Relaxed structures from a DFT study of Y on Si's site in SiGe (F-43m)

They can include metastable forms and reference structures, such as a clean host or a free molecule. Learned potentials proposed many of the starting structures, and made any amorphous part.

A periodic cell (Ge128Si127Y, charge +1), relaxed in HSE06:
256
Lattice="-11.1025 11.1025 11.1025 11.1025 -11.1025 11.1025 11.1025 11.1025 -11.1025" pbc="T T T"
Ge 8.323 8.339 -8.325
Si 9.708 6.957 -6.924
Si 6.937 9.724 -6.938
Si 6.932 15.268 -6.933
Ge 5.558 8.32 -5.558
Ge 8.342 11.099 -5.56
Ge 8.328 5.55 -5.549
Ge 11.106 8.335 -5.544
Ge 5.544 13.878 -5.54
Si 4.158 4.157 -4.157
Si 6.941 6.937 -4.16
Si 12.495 6.931 -4.176
Si 9.72 9.719 -4.158
Si 6.968 12.502 -4.181
Si 4.167 15.27 -4.135
Ge 2.773 2.771 -2.771
Ge 5.558 5.539 -2.777
Ge 11.108 5.543 -2.79
Ge 16.65 5.548 -2.78
Ge 8.338 8.319 -2.777
Ge 13.875 8.32 -2.782
Ge 5.6 11.078 -2.817
Si 20.811 1.39 -1.391
Si 1.383 4.156 -1.385
Si 6.95 4.15 -1.392
Si 12.493 4.159 -1.396
Si 18.038 4.161 -1.393
Si 4.173 6.919 -1.378
Si 9.727 6.928 -1.393
Si 15.263 6.936 -1.393
Si 6.959 9.705 -1.378
Si 12.492 9.709 -1.391
Si 4.237 12.489 -1.403
Ge 3.229 10.649 -0.252
Ge 2.783 0.002 0.002
Ge 13.869 0.009 -0.009
Ge 19.422 0.005 -0.003
Ge 5.557 2.77 -0.003
Ge 11.111 2.767 -0.009
Ge 16.649 2.775 -0.005
Ge 2.775 5.537 0.003
Ge 8.362 5.516 -0.01
Ge 13.877 5.547 -0.005
Ge 5.632 8.246 0
Ge -0.022 8.31 0.035
Ge 11.107 8.32 -0.003
Ge 8.341 11.103 0.003
Ge 5.567 13.9 0.035
Ge 2.797 16.67 0.036
Ge 0 19.443 0.003
Y 1.386 12.487 0.494
Si 4.169 -1.384 1.392
Si 9.719 -1.383 1.384
Si 15.244 -1.367 1.392
Si 20.811 -1.379 1.387
Si 1.387 1.388 1.382
Si 6.943 1.384 1.387
Si 12.49 1.388 1.386
Si 18.036 1.392 1.387
Si 9.735 4.142 1.392
Si 4.169 4.154 1.387
Si 15.261 4.159 1.384
Si 1.391 6.921 1.393
Si 6.998 6.88 1.404
Si 12.494 6.934 1.387
Si -1.393 9.71 1.439
Si 9.723 9.708 1.387
Si 6.956 12.486 1.393
Si 4.168 15.27 1.439
Si 1.383 18.059 1.393
Si 4.307 9.571 1.508
Ge 0.065 11.166 2.665
Ge 2.71 13.812 2.662
Ge 2.783 -2.769 2.782
Ge 8.337 -2.766 2.775
Ge 13.872 -2.773 2.776
Ge 0.003 0.001 2.771
Ge 5.559 0.002 2.782
Ge 11.104 0.002 2.773
Ge 16.651 0.005 2.776
Ge 2.772 2.774 2.771
Ge 8.329 2.77 2.776
Ge 13.876 2.774 2.773
Ge 19.421 2.774 2.782
Ge -0.008 5.545 2.781
Ge 5.555 5.539 2.778
Ge 11.107 5.548 2.776
Ge 16.643 5.541 2.775
Ge 2.754 8.295 2.812
Ge 8.338 8.323 2.778
Ge 13.876 8.319 2.782
Ge 5.582 11.124 2.812
Ge -2.807 13.856 2.812
Ge 0.021 16.684 2.812
Si 1.355 9.749 4.126
Si -1.354 12.458 4.126
Si 4.128 12.523 4.125
Si 1.42 15.23 4.125
Si 4.168 -4.164 4.164
Si 9.711 -4.157 4.17
Si 15.256 -4.162 4.165
Si 1.387 -1.385 4.163
Si 6.945 -1.391 4.17
Si 12.484 -1.388 4.164
Si -1.382 1.391 4.157
Si 4.157 1.385 4.157
Si 9.714 1.381 4.164
Si 15.266 1.394 4.164
Si 1.388 4.16 4.163
Si 6.94 4.154 4.165
Si 12.496 4.163 4.164
Si -1.394 6.939 4.164
Si 4.169 6.92 4.179
Si 9.723 6.937 4.165
Si 15.268 6.932 4.17
Si -4.163 9.709 4.164
Si 6.957 9.708 4.179
Ge 13.881 -0.004 5.543
Ge 5.535 2.778 5.543
Ge 11.099 2.778 5.543
Ge 8.32 5.558 5.545
Ge 0.003 8.338 5.532
Ge 11.099 8.342 5.543
Ge -2.765 11.106 5.532
Ge 2.769 11.109 5.519
Ge 0.006 13.872 5.519
Ge 5.539 13.874 5.531
Ge 2.771 16.642 5.531
Ge 8.327 -5.551 5.554
Ge 5.552 -2.775 5.554
Ge 11.102 -2.769 5.562
Ge 2.774 0.001 5.552
Ge 8.333 0 5.562
Ge 0 2.775 5.552
Ge 2.771 5.543 5.559
Ge 13.878 5.544 5.562
Ge -2.777 5.55 5.554
Ge -5.552 8.326 5.554
Ge 5.55 8.328 5.554
Ge 8.335 11.106 5.559
Ge -5.56 13.874 5.559
Si 6.938 -4.165 6.941
Si 12.478 -4.194 6.921
Si 4.159 -1.391 6.938
Si 15.269 -1.391 6.927
Si 1.387 1.388 6.939
Si 6.909 1.376 6.922
Si 12.49 1.387 6.926
Si -1.384 4.167 6.938
Si 4.157 4.159 6.945
Si 9.712 4.166 6.927
Si -4.163 6.94 6.941
Si 1.383 6.947 6.927
Si 6.937 6.941 6.943
Si 12.502 6.968 6.922
Si -6.936 9.718 6.938
Si -1.388 9.715 6.927
Si 4.153 9.725 6.922
Si 9.719 9.721 6.945
Si -4.156 12.486 6.927
Si 1.387 12.49 6.921
Si 6.93 12.495 6.927
Si -1.378 15.256 6.922
Si 4.162 15.265 6.927
Si 9.71 -1.392 6.968
Ge 11.097 -5.562 8.331
Ge 8.32 -2.783 8.344
Ge 13.902 -2.825 8.285
Ge 0.004 0.002 8.331
Ge 5.54 -0.005 8.331
Ge 11.124 0.02 8.344
Ge -2.766 2.781 8.331
Ge 2.771 2.773 8.332
Ge 8.278 2.8 8.286
Ge 13.857 2.753 8.344
Ge -5.545 5.558 8.344
Ge 0.002 5.558 8.321
Ge 5.539 5.558 8.325
Ge 11.078 5.599 8.286
Ge -8.322 8.337 8.331
Ge -2.773 8.33 8.322
Ge 2.769 8.335 8.313
Ge 8.319 8.338 8.325
Ge -5.545 11.105 8.321
Ge 0.001 11.104 8.313
Ge 5.542 11.109 8.313
Ge -2.768 13.872 8.313
Ge 2.774 13.877 8.313
Ge 8.319 13.876 8.32
Si 9.714 -4.173 9.72
Si 12.491 -1.462 9.7
Si 6.929 -1.389 9.72
Si -1.381 1.392 9.717
Si 4.155 1.384 9.717
Si 9.641 1.387 9.7
Si -4.155 4.164 9.72
Si 1.385 4.169 9.712
Si 6.918 4.173 9.725
Si 12.49 4.236 9.701
Si -6.939 6.948 9.72
Si -1.386 6.942 9.71
Si 4.15 6.95 9.71
Si 9.705 6.959 9.725
Si -9.711 9.722 9.717
Si -4.161 9.717 9.71
Si 1.384 9.719 9.706
Si 6.927 9.728 9.71
Si -6.934 12.488 9.712
Si -1.384 12.487 9.706
Si 4.159 12.494 9.706
Ge 10.65 3.227 10.851
Ge 11.094 -8.329 11.105
Ge 8.32 -5.559 11.105
Ge 5.543 -2.782 11.105
Ge 2.773 -0.008 11.105
Ge 8.31 -0.022 11.138
Ge 0.002 2.784 11.105
Ge 5.537 2.775 11.106
Ge -2.768 5.558 11.105
Ge 2.77 5.558 11.1
Ge 8.246 5.632 11.102
Ge -5.545 8.335 11.105
Ge 0 8.331 11.098
Ge 5.515 8.362 11.093
Ge -2.772 11.103 11.098
Si 9.708 -6.943 12.495
Si 6.924 -4.178 12.489
Si 4.159 -1.394 12.495
Si 1.387 1.388 12.484
Si 6.921 1.391 12.496
Si -1.385 4.17 12.495
Si 4.154 4.169 12.489
Si 1.383 6.944 12.489
Si -4.149 6.953 12.489
Si 6.879 6.998 12.506
Si 9.571 4.306 12.61
Ge 8.304 -2.798 13.876
Ge 0.001 0.003 13.874
Ge 5.544 -0.008 13.884
Ge -2.77 2.783 13.884
Ge 2.774 2.772 13.874
Ge -5.529 5.574 13.876
Ge 0.001 5.559 13.884
Ge 5.539 5.555 13.88
Si 1.39 -1.381 15.26
Si -1.385 1.387 15.266
Si 4.16 1.388 15.266
Si -4.165 4.168 15.266
Si 1.384 4.157 15.26
Si 6.92 4.17 15.281
Ge 2.778 5.536 16.646
Ge 2.774 0.001 16.654
Ge 0 2.774 16.654
Si 1.387 1.388 18.042
Si -1.392 4.159 18.04
Ge 0.002 0.004 19.434

A periodic cell (Ge128Si127Y, net moment 1 μB), relaxed in r2SCAN:
256
Lattice="-11.0935 11.0935 11.0935 11.0935 -11.0935 11.0935 11.0935 11.0935 -11.0935" pbc="T T T"
Ge 8.316 8.328 -8.317
Si 9.703 6.937 -6.93
Si 6.932 9.712 -6.932
Ge 8.332 11.096 -5.559
Ge 8.323 5.544 -5.544
Ge 13.865 5.573 -5.518
Ge 11.093 8.323 -5.544
Ge 5.547 13.865 -5.548
Si 15.256 4.162 -4.159
Si 6.933 6.931 -4.161
Si 4.163 9.701 -4.162
Si 9.705 9.708 -4.16
Si 6.953 12.48 -4.179
Si 4.162 15.254 -4.158
Si 12.476 6.949 -4.143
Ge 5.548 5.541 -2.775
Ge 11.092 5.545 -2.774
Ge 8.322 8.317 -2.774
Ge 5.579 11.091 -2.806
Ge 2.793 13.833 -2.778
Si 4.152 1.387 -1.38
Si 15.252 1.388 -1.389
Si 1.386 4.16 -1.387
Si 6.935 4.156 -1.388
Si 12.48 4.159 -1.389
Si 4.164 6.927 -1.389
Si 9.707 6.929 -1.388
Si 1.431 9.667 -1.398
Si 6.935 9.701 -1.388
Si 4.195 12.437 -1.399
Si 9.703 12.479 -1.386
Si 6.929 15.246 -1.381
Ge 2.879 10.987 -0.052
Ge 2.769 0 0.003
Ge 8.32 0 -0.002
Ge 13.857 0.007 -0.005
Ge 19.411 0.002 0
Ge 5.545 2.773 0
Ge 11.095 2.77 -0.004
Ge 16.638 2.773 -0.002
Ge 2.773 5.546 -0.002
Ge 8.331 5.532 -0.002
Ge 13.865 5.546 -0.001
Ge 0.005 8.326 0.007
Ge 5.574 8.289 0.002
Ge 11.09 8.319 0
Ge 8.316 11.092 -0.001
Ge 5.539 13.862 0.006
Ge 2.795 16.648 0.031
Ge -0.002 19.42 0
Y 1.079 12.753 1.014
Si 4.159 -1.387 1.386
Si 9.711 -1.382 1.384
Si 15.235 -1.371 1.388
Si 20.797 -1.383 1.387
Si 1.382 1.387 1.382
Si 6.932 1.385 1.384
Si 12.475 1.388 1.385
Si 18.024 1.388 1.386
Si -1.388 4.16 1.387
Si 4.159 4.16 1.385
Si 9.713 4.151 1.385
Si 15.245 4.152 1.384
Si 1.389 6.931 1.388
Si 6.952 6.911 1.384
Si 12.478 6.933 1.384
Si -1.395 9.676 1.432
Si 4.199 9.664 1.387
Si 9.703 9.706 1.385
Si 6.931 12.477 1.388
Si 4.186 15.261 1.427
Si 1.385 18.037 1.388
Ge 2.778 -2.772 2.779
Ge 8.329 -2.765 2.77
Ge 0.003 0 2.77
Ge 5.546 0 2.772
Ge 11.095 0.001 2.771
Ge 16.638 0.002 2.772
Ge 2.764 2.775 2.765
Ge 8.319 2.771 2.771
Ge 13.861 2.769 2.772
Ge -0.002 5.547 2.773
Ge 5.546 5.546 2.771
Ge 11.092 5.546 2.771
Ge 16.628 5.533 2.77
Ge 2.773 8.318 2.776
Ge 8.317 8.319 2.77
Ge 13.864 8.318 2.772
Ge -0.038 11.027 2.846
Ge 5.543 11.093 2.775
Ge -2.785 13.834 2.797
Ge 2.82 13.902 2.827
Ge 8.316 13.867 2.774
Ge 0.028 16.65 2.798
Si 4.144 1.384 4.145
Si 4.163 -4.161 4.165
Si 9.705 -4.159 4.159
Si 15.247 -4.162 4.162
Si 1.385 -1.387 4.16
Si 6.934 -1.39 4.157
Si 12.477 -1.388 4.159
Si -1.381 1.388 4.152
Si 9.704 1.384 4.157
Si 15.252 1.388 4.159
Si 1.384 4.16 4.159
Si 6.93 4.158 4.154
Si 12.479 4.161 4.157
Si 18.024 4.16 4.159
Si -1.39 6.93 4.163
Si 4.159 6.931 4.161
Si 9.705 6.935 4.154
Si -4.162 9.701 4.163
Si 1.38 9.682 4.182
Si 6.931 9.707 4.159
Si -1.397 12.44 4.19
Si 4.171 12.489 4.172
Si 9.703 12.481 4.159
Si -4.163 15.255 4.165
Si 1.423 15.263 4.189
Ge 8.321 -5.547 5.549
Ge 5.547 -2.771 5.549
Ge 11.093 -2.776 5.546
Ge 16.641 -2.777 5.543
Ge 2.771 0 5.547
Ge 8.319 -0.004 5.542
Ge 13.871 -0.007 5.543
Ge -0.001 2.774 5.546
Ge 5.521 2.778 5.523
Ge 11.091 2.773 5.539
Ge -2.775 5.544 5.548
Ge 2.77 5.546 5.547
Ge 8.316 5.548 5.541
Ge 13.868 5.546 5.542
Ge 5.545 8.32 5.546
Ge 11.086 8.345 5.52
Ge 2.772 11.093 5.541
Ge 8.317 11.094 5.546
Ge -5.55 13.864 5.549
Ge 0.003 13.862 5.539
Ge 0.003 8.299 5.564
Ge -2.803 11.092 5.575
Ge 5.558 13.862 5.559
Si 9.707 -6.934 6.936
Si 6.934 -4.16 6.935
Si 12.477 -4.184 6.913
Si 4.155 -1.39 6.935
Si 9.705 -1.39 6.937
Si 1.383 1.386 6.933
Si 6.889 1.372 6.89
Si 12.48 1.385 6.921
Si -1.389 4.158 6.935
Si 4.152 4.159 6.931
Si 9.707 4.16 6.924
Si -4.162 6.931 6.934
Si 1.382 6.917 6.947
Si 6.931 6.933 6.933
Si 12.492 6.98 6.887
Si -6.933 9.711 6.933
Si -1.389 9.702 6.933
Si 4.156 9.707 6.93
Si 9.705 9.712 6.931
Si 1.387 12.478 6.931
Si 6.941 12.481 6.942
Si -1.383 15.245 6.93
Si -4.179 12.479 6.951
Ge 8.323 -8.321 8.325
Ge 13.865 -8.321 8.32
Ge 5.547 -5.547 8.322
Ge 11.092 -5.549 8.321
Ge 2.769 -2.765 8.331
Ge 8.323 -2.778 8.325
Ge 13.867 -2.811 8.286
Ge -0.003 0.001 8.321
Ge 5.54 -0.004 8.32
Ge 11.128 -0.021 8.318
Ge -2.775 2.773 8.32
Ge 2.769 2.772 8.32
Ge 8.263 2.769 8.265
Ge -5.545 5.544 8.325
Ge -0.002 5.536 8.329
Ge 5.539 5.549 8.318
Ge 11.098 5.607 8.261
Ge -8.318 8.327 8.318
Ge -2.775 8.318 8.321
Ge 2.768 8.32 8.316
Ge 8.316 8.325 8.318
Ge -5.559 11.095 8.332
Ge -0.002 11.092 8.316
Ge 5.544 11.094 8.317
Ge -2.774 13.865 8.319
Ge 2.773 13.867 8.317
Si 9.64 1.339 9.644
Si 12.53 4.233 9.636
Si 9.707 -9.706 9.709
Si 6.934 -6.934 9.708
Si 4.158 -4.16 9.706
Si 9.713 -4.158 9.714
Si 1.382 -1.382 9.712
Si 6.934 -1.39 9.706
Si 4.154 1.384 9.705
Si 1.383 4.154 9.712
Si 6.922 4.161 9.709
Si -6.932 6.935 9.705
Si -1.389 6.93 9.707
Si 4.151 6.936 9.706
Si 9.705 6.942 9.709
Si -4.161 9.707 9.705
Si 1.383 9.706 9.704
Si 6.928 9.713 9.706
Si -1.387 12.478 9.704
Ge 10.546 3.33 10.56
Ge 11.091 -8.319 11.092
Ge 8.32 -5.548 11.093
Ge 5.544 -2.776 11.095
Ge 2.77 0.001 11.096
Ge 8.313 -0.022 11.129
Ge -0.005 2.772 11.095
Ge 5.536 2.773 11.092
Ge -2.775 5.545 11.093
Ge 2.769 5.547 11.093
Ge 8.256 5.609 11.102
Ge -5.545 8.323 11.094
Ge -0.002 8.32 11.091
Ge 5.517 8.347 11.087
Si 6.915 -4.181 12.478
Si 4.157 -1.389 12.479
Si 1.383 1.388 12.476
Si 6.919 1.386 12.481
Si -1.391 4.159 12.481
Si 4.154 4.161 12.481
Si 9.627 4.237 12.54
Si -4.144 6.948 12.478
Si 1.382 6.933 12.48
Si 6.883 6.982 12.494
Ge 8.319 -8.32 13.866
Ge 8.29 -2.805 13.866
Ge -0.005 0.007 13.859
Ge 5.541 -0.007 13.872
Ge 2.77 2.768 13.862
Ge -0.003 5.546 13.866
Ge 5.539 5.547 13.87
Ge -5.52 5.572 13.866
Ge 2.77 8.319 13.866
Si 4.161 -4.163 15.25
Si 1.387 -1.372 15.237
Si 1.383 4.151 15.245
Si 4.157 1.387 15.253
Si -4.16 4.161 15.257
Ge 5.543 -2.776 16.642
Ge 2.771 0.001 16.639
Ge -0.003 2.772 16.639
Ge 2.769 5.531 16.627
Si 1.385 1.387 18.026
Si 4.157 4.158 18.025
Ge -0.001 0.002 19.413
Si 1.386 -1.384 20.799

A periodic cell (Ge128Si127Y, net moment 1 μB), relaxed in HSE06:
256
Lattice="-11.1025 11.1025 11.1025 11.1025 -11.1025 11.1025 11.1025 11.1025 -11.1025" pbc="T T T"
Ge 8.325 8.332 -8.324
Si 9.712 6.938 -6.936
Si 6.939 9.717 -6.937
Si 12.488 9.714 -6.939
Ge 5.553 8.323 -5.555
Ge 8.338 11.104 -5.562
Ge 5.553 13.876 -5.554
Ge 8.33 5.546 -5.548
Ge 13.878 5.578 -5.521
Ge 11.102 8.328 -5.549
Si 15.269 4.164 -4.161
Si 6.939 6.936 -4.164
Si 4.167 9.708 -4.165
Si 9.713 9.714 -4.164
Si 6.957 12.49 -4.181
Si 4.166 15.266 -4.164
Si 12.488 6.954 -4.145
Ge 2.773 2.775 -2.775
Ge 8.327 2.774 -2.776
Ge 5.552 5.547 -2.776
Ge 11.101 5.549 -2.776
Ge 8.329 8.323 -2.776
Ge 5.581 11.1 -2.804
Ge 11.101 11.102 -2.775
Ge 2.801 13.839 -2.785
Ge 8.326 13.877 -2.775
Ge 5.554 16.648 -2.772
Si 4.156 1.388 -1.381
Si 1.388 4.164 -1.388
Si 6.941 4.16 -1.389
Si 12.49 4.161 -1.39
Si 4.166 6.935 -1.39
Si 9.715 6.935 -1.389
Si 15.264 6.938 -1.389
Si 1.432 9.681 -1.396
Si 6.941 9.709 -1.39
Si 4.194 12.444 -1.396
Si 9.712 12.488 -1.388
Si 6.936 15.257 -1.381
Ge 2.772 0 0.003
Ge 8.327 -0.001 -0.001
Ge 13.869 0.007 -0.004
Ge 19.428 0.001 0
Ge -0.001 2.777 0
Ge 5.55 2.776 0
Ge 11.101 2.774 -0.004
Ge 16.652 2.774 -0.002
Ge 8.333 5.542 -0.001
Ge 13.876 5.549 -0.001
Ge 2.775 5.552 -0.001
Ge 0.003 8.333 0.004
Ge 5.566 8.31 0.002
Ge 11.1 8.326 0
Ge 2.834 11.041 -0.028
Ge 8.324 11.1 -0.001
Ge 5.542 13.872 0.004
Ge 2.801 16.661 0.037
Ge -0.001 19.436 -0.001
Y 1.03 12.844 1.03
Si 4.163 -1.388 1.386
Si 9.72 -1.383 1.385
Si 15.249 -1.374 1.389
Si 20.814 -1.385 1.388
Si 1.383 1.388 1.384
Si 6.937 1.386 1.385
Si 12.486 1.39 1.386
Si 18.04 1.388 1.387
Si -1.388 4.164 1.389
Si 4.162 4.164 1.386
Si 9.717 4.158 1.386
Si 15.258 4.155 1.385
Si 1.389 6.939 1.389
Si 6.949 6.926 1.384
Si 12.489 6.938 1.385
Si -1.397 9.681 1.432
Si 4.183 9.692 1.382
Si 9.712 9.713 1.386
Si 6.936 12.487 1.389
Si 4.194 15.272 1.432
Si 1.388 18.053 1.389
Ge 2.781 -2.773 2.782
Ge 8.338 -2.767 2.772
Ge 0.002 0 2.773
Ge 5.551 -0.001 2.774
Ge 11.105 0.001 2.774
Ge 16.653 0 2.774
Ge -2.776 2.775 2.774
Ge 2.766 2.778 2.767
Ge 8.325 2.774 2.773
Ge 13.874 2.77 2.774
Ge 16.643 5.537 2.772
Ge -0.001 5.552 2.776
Ge 5.55 5.552 2.773
Ge 11.102 5.55 2.773
Ge 2.775 8.329 2.776
Ge 8.323 8.325 2.773
Ge 13.876 8.325 2.774
Ge -0.029 11.041 2.835
Ge 5.546 11.1 2.776
Ge -2.785 13.839 2.802
Ge 2.833 13.904 2.834
Ge 8.323 13.877 2.776
Ge 0.036 16.661 2.802
Si 4.147 1.384 4.148
Si 4.167 -4.164 4.168
Si 15.261 -4.166 4.166
Si 6.939 -1.392 4.159
Si 12.488 -1.39 4.162
Si -1.382 1.388 4.156
Si 9.712 1.385 4.159
Si 15.266 1.387 4.162
Si 1.386 4.164 4.163
Si 6.936 4.162 4.158
Si 12.49 4.164 4.159
Si 18.04 4.162 4.162
Si -1.391 6.935 4.167
Si 4.161 6.939 4.162
Si 9.713 6.94 4.158
Si -4.165 9.708 4.168
Si 1.381 9.693 4.184
Si 6.937 9.714 4.162
Si -1.397 12.444 4.195
Si 4.182 12.494 4.183
Si 9.712 12.49 4.163
Si -4.165 15.266 4.167
Si 1.432 15.272 4.195
Ge 11.102 -2.78 5.549
Ge 8.326 -0.005 5.544
Ge 13.884 -0.008 5.547
Ge 5.524 2.78 5.525
Ge 11.101 2.774 5.543
Ge 13.881 5.55 5.544
Ge 8.325 5.551 5.547
Ge 11.095 8.351 5.525
Ge 2.775 11.1 5.547
Ge 0.003 13.872 5.543
Ge 8.329 -5.552 5.553
Ge 5.552 -2.774 5.553
Ge 2.773 -0.001 5.551
Ge -0.001 2.776 5.55
Ge -2.777 5.547 5.553
Ge 2.773 5.552 5.551
Ge -5.555 8.323 5.553
Ge 0.002 8.31 5.567
Ge 5.55 8.326 5.55
Ge -2.805 11.1 5.582
Ge 8.323 11.103 5.551
Ge -5.555 13.876 5.554
Ge 5.565 13.874 5.566
Si 9.715 -6.94 6.941
Si 15.264 -6.94 6.938
Si 6.939 -4.165 6.94
Si 12.488 -4.184 6.922
Si 4.158 -1.392 6.94
Si 9.712 -1.393 6.939
Si 1.384 1.386 6.938
Si 6.891 1.371 6.892
Si 12.491 1.385 6.925
Si -1.389 4.16 6.941
Si 4.157 4.162 6.937
Si 9.716 4.16 6.932
Si -4.165 6.936 6.94
Si 6.938 6.938 6.938
Si 12.505 6.985 6.892
Si -6.938 9.717 6.94
Si -1.391 9.709 6.941
Si 4.161 9.714 6.937
Si 9.713 9.719 6.937
Si 1.389 12.487 6.937
Si 6.949 12.492 6.95
Si -1.382 15.257 6.936
Si 1.384 6.926 6.95
Si -4.181 12.49 6.957
Ge 8.333 -8.328 8.334
Ge 5.552 -5.553 8.329
Ge 11.101 -5.553 8.327
Ge 2.771 -2.767 8.339
Ge 8.33 -2.781 8.331
Ge 13.878 -2.808 8.298
Ge 5.544 -0.005 8.326
Ge 11.139 -0.028 8.318
Ge 2.772 2.774 8.326
Ge 8.268 2.765 8.269
Ge -0.002 5.542 8.334
Ge 5.547 5.551 8.325
Ge 11.111 5.608 8.269
Ge -8.324 8.332 8.326
Ge -2.777 8.323 8.329
Ge 2.773 8.325 8.324
Ge 8.325 8.329 8.325
Ge -5.562 11.104 8.339
Ge -0.001 11.1 8.324
Ge 5.55 11.103 8.324
Ge 2.775 13.877 8.324
Si 9.644 1.324 9.644
Si 12.551 4.232 9.644
Si 9.717 -9.715 9.718
Si 6.941 -6.94 9.716
Si 9.721 -4.163 9.722
Si 1.385 -1.383 9.721
Si 6.938 -1.393 9.713
Si 4.158 1.385 9.713
Si 1.385 4.158 9.718
Si 6.932 4.16 9.717
Si -6.937 6.938 9.713
Si -1.389 6.935 9.716
Si 4.157 6.94 9.714
Si 9.716 6.944 9.717
Si -4.165 9.714 9.714
Si 1.386 9.713 9.712
Si 6.936 9.719 9.714
Si -1.388 12.488 9.712
Si 4.162 12.49 9.712
Ge 10.504 3.372 10.505
Ge 8.327 -5.553 11.102
Ge 5.548 -2.78 11.103
Ge 2.773 0.001 11.106
Ge 8.317 -0.028 11.14
Ge -0.004 2.774 11.102
Ge 5.542 2.774 11.102
Ge -2.777 5.549 11.102
Ge 2.772 5.55 11.102
Ge 8.268 5.608 11.112
Ge -5.55 8.328 11.103
Ge -0.001 8.326 11.101
Ge 5.524 8.351 11.096
Si 6.921 -4.184 12.488
Si 4.161 -1.39 12.489
Si 1.385 1.39 12.486
Si 6.925 1.385 12.491
Si -1.391 4.161 12.491
Si 4.158 4.164 12.491
Si 1.384 6.938 12.49
Si -4.146 6.954 12.488
Si 6.891 6.985 12.506
Si 9.643 4.232 12.552
Ge 8.297 -2.808 13.879
Ge -0.005 0.007 13.87
Ge 5.546 -0.008 13.884
Ge 2.773 2.77 13.875
Ge -0.002 5.549 13.877
Ge -5.522 5.578 13.879
Ge 5.544 5.55 13.881
Ge 2.773 8.325 13.877
Si 4.165 -4.166 15.261
Si 1.389 -1.374 15.25
Si 4.161 1.387 15.266
Si -4.162 4.164 15.27
Si 1.384 4.155 15.259
Si -1.389 6.938 15.264
Ge 2.771 5.537 16.643
Ge 2.774 0 16.654
Ge -0.003 2.774 16.653
Si 1.386 1.388 18.041
Ge -0.001 0.001 19.428
Si 1.388 -1.385 20.815
